Computed properties of Ni5SiSe2 (I4/mmm)

The starting structure is a guess, made by putting other elements into another crystal's structure, and relaxing or resizing it with learned potentials.

We optimised the atoms and lattice with plane-wave r2SCAN+D3(BJ) in our DFT code, keeping the symmetry. We then ran the hybrid HSE06+D3(BJ) (our DFT code) and the hybrid HSEsol (our DFT code) on the result. For comparison we relaxed it with rVV10 (our DFT code).

Computing times, on virtual CPUs of a shared AMD EPYC server
Method | k-points | One run
r2SCAN+D3(BJ) (our DFT code) | 11×11×11 | 94 s on 1 CPU
r2SCAN+D3(BJ) (VASP) | 11×11×11 | not given
rVV10 (our DFT code) | 11×11×11 | 56 s on 1 CPU
r2SCAN (our DFT code) | 11×11×11 | 66 s on 1 CPU
v2-sregTM (VASP) | 11×11×11 | not given
HSE06+D3(BJ) (our DFT code) | 10×10×10 | 50 s on 16 CPUs
HSEsol (our DFT code) | 10×10×10 | 44 s on 16 CPUs
PBEsol+DMFT (w2dynamics) | 10×10×10 | not given
One run is the wall time to compute the 8-atom cell from scratch, at fixed geometry with those k-points, plus any analysis of its bands, orbitals and charges, which differs between methods. DMFT's k-points and times are for primitive cells, which can have fewer atoms, and one run covers its bands and all the iterations of its loop.

The properties listed below are for a state with no moment on Ni. HSE06+D3(BJ) tends to make a metal's bands too wide and its moments too large, so a GGA is often nearer to measurement. HSEsol tends to make a metal's bands too wide and its moments too large, so a GGA is often nearer to measurement. HSEsol is HSE06's screened hybrid on PBEsol in place of PBE. The density of states is a broadened average over interpolated bands, and can be 20% or more from the value at the Fermi level itself.

Tetragonal, I4/mmm (No. 139), with a = 3.530 Å, c = 17.661 Å
Si 2b (0, 0, 1/2)
Ni 2a (0, 0, 0), 8g (0, 1/2, 0.0944)
Se 4e (0, 0, 0.1793)

Formation energy (eV/atom): r2SCAN+D3(BJ) gives −0.427, rVV10 gives −0.347
Volume per atom (Å³): r2SCAN+D3(BJ) gives 13.76, rVV10 gives 14.61
Bulk modulus (GPa): rVV10 gives 62
Density of states at E_F (states/eV per atom): r2SCAN+D3(BJ) gives 0.53, HSE06+D3(BJ) gives 0.38, rVV10 gives 0.59, HSEsol gives 0.38
Shear modulus (GPa): rVV10 gives 41
Highest phonon at Γ (cm⁻¹): rVV10 gives 310

It has no band gap in r2SCAN+D3(BJ), and the states at the Fermi level are mainly Ni d. It has none in HSE06+D3(BJ) or HSEsol either. Dynamical mean-field theory (PBEsol+DMFT in w2dynamics; U = 8.5 eV and J = 0.93 eV on Ni d; a static U of 3 eV on Se p) describes the paramagnet at 600 K. Such results depend on U and J, and some true Mott insulators stay metals. The paramagnet is a Fermi liquid. It has a mass enhancement of 1.3 and no large unscreened d moment.

At 0 K, rVV10 finds no imaginary vibration at the zone centre.